Relaxed structures from a DFT study of acetylacetone (enol) adsorbed on bare InP(110)

They can include metastable forms and reference structures, such as a clean host or a free molecule. Learned potentials proposed many of the starting structures, and made any amorphous part.

A slab (C5H8In30O2P30), relaxed in r2SCAN+rVV10 with the first 24 atoms held:
75
Lattice="12.4857 0 0 0 11.7716 0 0 0 30" pbc="T T F"
P 2.082 1.655 5
P 6.243 1.657 5.001
P 10.404 1.655 5
P 2.081 7.543 5.002
P 6.243 7.545 5.001
P 10.405 7.543 5.002
In 0 0.414 5.651
In 4.163 0.413 5.651
In 8.323 0.413 5.651
In 0 6.3 5.651
In 4.162 6.301 5.651
In 8.323 6.301 5.651
In 2.083 2.927 7.23
In 6.243 2.928 7.231
In 10.403 2.927 7.23
In 2.08 8.813 7.234
In 6.243 8.815 7.232
In 10.406 8.813 7.234
P 0 4.403 7.308
P 4.162 4.407 7.311
P 8.323 4.407 7.311
P 0 10.293 7.313
P 4.161 10.292 7.313
P 8.325 10.292 7.313
In 4.161 0.004 9.395
In 8.32 0.002 9.402
In 12.482 0.002 9.399
P 2.079 1.499 9.388
P 6.239 1.502 9.392
P 10.402 1.498 9.373
In 0.005 5.91 9.373
In 4.162 5.897 9.39
In 8.317 5.904 9.381
P 2.085 7.404 9.398
P 6.238 7.401 9.393
P 10.402 7.399 9.396
P 0.008 4.398 11.426
P 8.313 4.385 11.434
In 2.081 2.917 11.543
In 10.407 2.927 11.51
P 4.164 4.391 11.458
In 6.256 8.829 11.546
P 4.16 10.29 11.485
P 8.322 10.32 11.493
P 12.473 10.304 11.494
In 6.242 2.898 11.565
In 2.067 8.827 11.556
In 10.387 8.826 11.553
In 4.16 0.419 13.14
In 4.141 6.279 13.111
In 8.317 6.256 13.098
In 12.482 6.268 13.091
In 12.474 0.428 13.168
In 8.327 0.356 13.283
P 10.409 1.729 13.733
P 2.083 1.665 13.788
P 6.229 1.659 13.809
P 2.063 7.521 13.779
P 6.237 7.501 13.754
P 10.396 7.488 13.757
O 8.974 10.805 15.038
H 10.51 10.787 14.999
O 11.409 10.478 15.358
H 6.84 9.262 15.82
C 8.732 10.137 16.095
H 0.296 8.447 16.304
C 11.114 9.721 16.394
H 6.791 10.913 16.434
C 7.32 9.961 16.518
C 9.806 9.56 16.809
C 12.281 9.085 17.04
H 0.519 9.85 17.332
H 7.235 9.566 17.528
H 9.603 8.952 17.678
H 11.992 8.496 17.905

A slab (C5H8In30O2P30), relaxed in r2SCAN+rVV10 with the first 24 atoms held:
75
Lattice="12.4857 0 0 0 11.7716 0 0 0 30" pbc="T T F"
P 2.082 1.655 5
P 6.243 1.657 5.001
P 10.404 1.655 5
P 2.081 7.543 5.002
P 6.243 7.545 5.001
P 10.405 7.543 5.002
In 0 0.414 5.651
In 4.163 0.413 5.651
In 8.323 0.413 5.651
In 0 6.3 5.651
In 4.162 6.301 5.651
In 8.323 6.301 5.651
In 2.083 2.927 7.23
In 6.243 2.928 7.231
In 10.403 2.927 7.23
In 2.08 8.813 7.234
In 6.243 8.815 7.232
In 10.406 8.813 7.234
P 0 4.403 7.308
P 4.162 4.407 7.311
P 8.323 4.407 7.311
P 0 10.293 7.313
P 4.161 10.292 7.313
P 8.325 10.292 7.313
In -0.001 0.004 9.401
In 4.161 0.002 9.398
In 8.326 0.004 9.395
P 2.082 1.498 9.372
P 6.244 1.5 9.39
P 10.404 1.503 9.393
In 4.171 5.912 9.376
In 8.327 5.894 9.392
In 12.481 5.902 9.378
P 2.081 7.398 9.395
P 6.252 7.405 9.396
P 10.403 7.4 9.395
P 4.176 4.397 11.427
P 12.478 4.388 11.434
In 2.086 2.931 11.507
In 6.249 2.915 11.547
P 8.333 4.389 11.462
In 10.424 8.829 11.546
P 0.005 10.318 11.489
P 4.154 10.306 11.492
P 8.327 10.29 11.484
In 10.412 2.895 11.569
In 2.071 8.825 11.55
In 6.233 8.829 11.552
In 8.331 0.416 13.143
In -0.001 6.259 13.097
In 4.164 6.266 13.092
In 8.315 6.281 13.112
In 4.159 0.422 13.176
In 0.018 0.351 13.279
P 2.091 1.734 13.726
P 6.255 1.661 13.793
P 10.404 1.65 13.813
P 2.079 7.489 13.755
P 6.233 7.519 13.774
P 10.408 7.508 13.76
H 2.23 10.782 14.891
O 0.72 10.754 15.011
O 3.17 10.538 15.208
H 11.185 9.158 15.919
C 0.565 10.111 16.1
H 4.711 8.642 16.186
C 2.976 9.825 16.3
H 11.098 10.803 16.537
C 11.671 9.875 16.594
C 1.7 9.617 16.784
C 4.208 9.289 16.913
H 4.898 10.108 17.131
H 11.654 9.481 17.608
H 1.569 9.039 17.686
H 3.996 8.731 17.821

A slab (C5H8In30O2P30), relaxed in r2SCAN+rVV10 with the first 24 atoms held:
75
Lattice="12.4857 0 0 0 11.7716 0 0 0 30" pbc="T T F"
P 2.082 1.655 5
P 6.243 1.657 5.001
P 10.404 1.655 5
P 2.081 7.543 5.002
P 6.243 7.545 5.001
P 10.405 7.543 5.002
In 0 0.414 5.651
In 4.163 0.413 5.651
In 8.323 0.413 5.651
In 0 6.3 5.651
In 4.162 6.301 5.651
In 8.323 6.301 5.651
In 2.083 2.927 7.23
In 6.243 2.928 7.231
In 10.403 2.927 7.23
In 2.08 8.813 7.234
In 6.243 8.815 7.232
In 10.406 8.813 7.234
P 0 4.403 7.308
P 4.162 4.407 7.311
P 8.323 4.407 7.311
P 0 10.293 7.313
P 4.161 10.292 7.313
P 8.325 10.292 7.313
In 0.002 0.003 9.398
In 4.164 0.003 9.401
In 8.323 0.004 9.395
P 2.082 1.498 9.372
P 6.245 1.503 9.393
P 10.405 1.5 9.389
In 4.168 5.905 9.38
In 8.322 5.895 9.391
In 12.478 5.909 9.373
P 2.081 7.398 9.395
P 6.247 7.402 9.394
P 10.399 7.403 9.397
P 4.172 4.388 11.434
P 12.475 4.397 11.426
In 2.078 2.929 11.508
In 10.401 2.915 11.546
P 8.318 4.389 11.461
In 6.227 8.829 11.546
P 0.01 10.306 11.492
P 4.16 10.318 11.488
P 8.324 10.29 11.484
In 6.239 2.896 11.567
In 2.093 8.825 11.551
In 10.417 8.828 11.553
In 8.321 0.417 13.142
In 0.001 6.266 13.091
In 4.166 6.259 13.097
In 8.337 6.281 13.112
In 0.007 0.424 13.174
In 4.151 0.353 13.277
P 2.075 1.732 13.727
P 6.249 1.652 13.811
P 10.398 1.662 13.792
P 2.086 7.488 13.755
P 6.244 7.506 13.758
P 10.418 7.519 13.776
H 1.95 10.778 14.909
O 3.468 10.763 15.011
O 1.02 10.518 15.239
H 5.521 9.188 15.89
C 3.645 10.117 16.094
H 12.012 8.586 16.216
C 1.241 9.797 16.32
H 5.593 10.835 16.505
C 5.035 9.9 16.571
C 2.526 9.603 16.788
C 0.024 9.237 16.942
H 11.808 10.042 17.172
H 5.07 9.506 17.584
H 2.675 9.019 17.683
H 0.254 8.675 17.844

A slab (C5H8In30O2P30), relaxed in r2SCAN+rVV10 with the first 24 atoms held:
75
Lattice="12.4857 0 0 0 11.7716 0 0 0 30" pbc="T T F"
P 2.082 1.655 5
P 6.243 1.657 5.001
P 10.404 1.655 5
P 2.081 7.543 5.002
P 6.243 7.545 5.001
P 10.405 7.543 5.002
In 0 0.414 5.651
In 4.163 0.413 5.651
In 8.323 0.413 5.651
In 0 6.3 5.651
In 4.162 6.301 5.651
In 8.323 6.301 5.651
In 2.083 2.927 7.23
In 6.243 2.928 7.231
In 10.403 2.927 7.23
In 2.08 8.813 7.234
In 6.243 8.815 7.232
In 10.406 8.813 7.234
P 0 4.403 7.308
P 4.162 4.407 7.311
P 8.323 4.407 7.311
P 0 10.293 7.313
P 4.161 10.292 7.313
P 8.325 10.292 7.313
In 0.007 0.02 9.381
In 4.163 0.01 9.391
In 8.318 0.027 9.377
P 2.087 1.516 9.393
P 6.238 1.52 9.397
P 10.407 1.515 9.394
In 0.004 5.885 9.397
In 4.163 5.889 9.394
In 8.327 5.887 9.398
P 2.084 7.387 9.394
P 6.245 7.385 9.389
P 10.408 7.382 9.373
P 0.012 10.273 11.434
P 8.316 10.283 11.427
In 2.068 2.944 11.545
P 0.001 4.433 11.487
P 4.165 4.405 11.484
P 8.336 4.419 11.493
In 6.243 8.801 11.546
In 10.404 8.815 11.509
P 4.16 10.276 11.46
In 6.258 2.943 11.554
In 10.42 2.939 11.551
In 2.081 8.783 11.566
In 0.007 0.372 13.098
In 4.179 0.395 13.112
In 8.328 0.381 13.092
In 4.163 6.304 13.141
In 8.336 6.31 13.174
In 12.481 6.24 13.274
P 10.404 7.617 13.729
P 2.085 1.619 13.757
P 6.26 1.634 13.777
P 10.413 1.603 13.756
P 2.092 7.541 13.81
P 6.241 7.548 13.792
H 10.291 4.885 14.924
O 11.81 4.881 15.007
O 9.368 4.618 15.265
H 1.404 3.33 15.873
C 12.007 4.24 16.091
H 7.912 2.659 16.256
C 9.608 3.897 16.341
H 1.465 4.983 16.477
C 0.917 4.042 16.554
C 10.9 3.715 16.796
C 8.404 3.322 16.977
H 7.691 4.117 17.206
H 0.968 3.655 17.569
H 11.065 3.134 17.691
H 8.649 2.769 17.88

A slab (C5H8In30O2P30), relaxed in r2SCAN+rVV10 with the first 24 atoms held:
75
Lattice="12.4857 0 0 0 11.7716 0 0 0 30" pbc="T T F"
P 2.082 1.655 5
P 6.243 1.657 5.001
P 10.404 1.655 5
P 2.081 7.543 5.002
P 6.243 7.545 5.001
P 10.405 7.543 5.002
In 0 0.414 5.651
In 4.163 0.413 5.651
In 8.323 0.413 5.651
In 0 6.3 5.651
In 4.162 6.301 5.651
In 8.323 6.301 5.651
In 2.083 2.927 7.23
In 6.243 2.928 7.231
In 10.403 2.927 7.23
In 2.08 8.813 7.234
In 6.243 8.815 7.232
In 10.406 8.813 7.234
P 0 4.403 7.308
P 4.162 4.407 7.311
P 8.323 4.407 7.311
P 0 10.293 7.313
P 4.161 10.292 7.313
P 8.325 10.292 7.313
In 8.326 -0.001 9.396
P 2.084 1.491 9.374
P 6.245 1.491 9.377
P 10.407 1.498 9.387
In 4.164 5.91 9.375
In 8.326 5.906 9.385
In 12.484 5.903 9.381
P 2.081 7.403 9.393
P 6.244 7.405 9.392
P 10.406 7.406 9.397
In 0.003 11.77 9.399
In 4.164 11.764 9.42
P 0.007 4.396 11.44
P 4.166 4.38 11.415
P 8.32 4.397 11.443
In 2.09 2.909 11.518
In 6.239 2.905 11.525
In 10.406 2.933 11.529
P 0.014 10.299 11.498
P 4.163 10.328 11.537
P 8.319 10.292 11.491
In 2.104 8.819 11.553
In 6.224 8.821 11.552
In 10.412 8.826 11.559
In 8.318 0.449 13.116
In 0.01 0.46 13.125
In 4.168 6.236 13.089
In 8.342 6.275 13.109
In 12.481 6.272 13.108
In 4.155 0.35 13.363
P 2.07 1.728 13.765
P 6.255 1.708 13.768
P 10.402 1.679 13.773
P 2.099 7.477 13.753
P 6.238 7.481 13.752
P 10.413 7.526 13.78
H 1.505 10.107 14.846
H 4.057 9.779 15.076
H 6.588 9.979 15.058
C 4.041 10.713 15.63
C 1.511 10.492 15.868
C 6.558 10.548 15.986
H 7.328 11.321 16.019
H 0.674 11.161 16.062
C 2.793 11.185 16.198
C 5.231 11.163 16.221
H 1.409 9.616 16.516
H 6.763 9.849 16.803
O 2.782 0.364 17.005
O 5.215 0.373 17.067
H 4.201 0.606 17.191
